Relaxed structures: I41/amd Sn(101) on Fm-3m Ca(111)

4 cells of Sn(101) on 6 of Ca(111), with [10-1] along [1-21]; the film is strained by +2.3% and +0.9% in the plane and −1.4% along its normal. The learned potential PET-MAD placed the film on the substrate, for up to three pairs of terminations. DFT then relaxed up to 6 Å on each side of the interface, with the rest of the substrate held and the rest of the film rigid, and the same atoms of each slab alone.

The interface (Ca24Sn40), relaxed in r2SCAN+rVV10:
64
Lattice="0 6.8034 0 -11.7839 0 0 0 0 38.4" pbc="T T F"
Ca -7.857 0.012 7.633
Ca -3.929 0.012 7.633
Ca -0.001 0.012 7.633
Ca -9.821 3.413 7.633
Ca -5.893 3.413 7.633
Ca -1.965 3.413 7.633
Ca -9.818 1.136 10.774
Ca -5.89 1.136 10.774
Ca -1.962 1.136 10.774
Ca -11.782 4.538 10.774
Ca -7.854 4.538 10.774
Ca -3.926 4.538 10.774
Ca -3.9 2.275 13.885
Ca -5.901 5.689 13.878
Ca -11.767 2.212 14.033
Ca -7.827 2.251 14.012
Ca -9.817 5.617 14.036
Ca -1.98 5.644 14.034
Ca -5.64 3.636 17.047
Ca -4.17 0.224 17.095
Ca -1.943 3.346 17.228
Ca -7.819 6.796 17.219
Ca -9.896 3.19 17.295
Ca -11.685 6.574 17.299
Sn -6.312 1.841 19.484
Sn -0.349 1.911 19.533
Sn -3.346 5.234 19.479
Sn -9.329 5.316 19.534
Sn -6.353 5.019 19.85
Sn -3.311 1.56 19.891
Sn -9.223 1.425 20.009
Sn -0.447 4.806 20.022
Sn -6.299 0.256 22.078
Sn -0.412 0.293 22.078
Sn -9.255 3.692 22.078
Sn -3.369 3.669 22.072
Sn -6.312 3.323 22.529
Sn -0.417 3.315 22.643
Sn -9.251 6.721 22.63
Sn -3.353 6.725 22.551
Sn -9.254 2.011 24.759
Sn -3.362 2.011 24.759
Sn -6.308 5.413 24.759
Sn -0.416 5.413 24.759
Sn -6.31 1.599 25.436
Sn -0.418 1.599 25.436
Sn -9.256 5.001 25.436
Sn -3.364 5.001 25.436
Sn -9.255 0.377 27.645
Sn -3.363 0.377 27.645
Sn -6.309 3.779 27.645
Sn -0.417 3.779 27.645
Sn -6.31 0.016 28.127
Sn -0.418 0.016 28.127
Sn -9.255 3.418 28.127
Sn -3.364 3.418 28.127
Sn -6.302 2.191 30.294
Sn -0.41 2.191 30.294
Sn -9.248 5.593 30.294
Sn -3.356 5.593 30.294
Sn -9.25 1.724 30.678
Sn -3.358 1.724 30.678
Sn -6.304 5.126 30.678
Sn -0.412 5.126 30.678

The strained slab of I41/amd Sn(101) alone (Sn40), relaxed in r2SCAN+rVV10:
40
Lattice="0 6.8034 0 -11.7839 0 0 0 0 25.6" pbc="T T F"
Sn -6.291 2.026 7.331
Sn -0.399 2.026 7.331
Sn -9.237 5.428 7.331
Sn -3.345 5.428 7.331
Sn -9.237 1.551 7.607
Sn -3.345 1.552 7.608
Sn -6.292 4.953 7.608
Sn -0.4 4.953 7.608
Sn -6.294 0.237 9.797
Sn -0.402 0.237 9.797
Sn -9.24 3.639 9.797
Sn -3.348 3.639 9.797
Sn -6.294 3.32 10.273
Sn -0.402 3.32 10.273
Sn -9.24 6.721 10.273
Sn -3.348 6.722 10.273
Sn -9.245 2.09 12.462
Sn -3.353 2.09 12.462
Sn -6.299 5.491 12.462
Sn -0.407 5.491 12.462
Sn -6.301 1.678 13.139
Sn -0.409 1.678 13.139
Sn -9.247 5.079 13.139
Sn -3.355 5.079 13.139
Sn -9.246 0.455 15.348
Sn -3.354 0.455 15.348
Sn -6.3 3.857 15.348
Sn -0.408 3.857 15.348
Sn -6.3 0.095 15.83
Sn -0.408 0.095 15.83
Sn -9.246 3.496 15.83
Sn -3.354 3.496 15.83
Sn -6.293 2.269 17.997
Sn -0.401 2.269 17.997
Sn -9.239 5.671 17.997
Sn -3.347 5.671 17.997
Sn -9.241 1.802 18.381
Sn -3.349 1.802 18.381
Sn -6.295 5.204 18.381
Sn -0.403 5.204 18.381
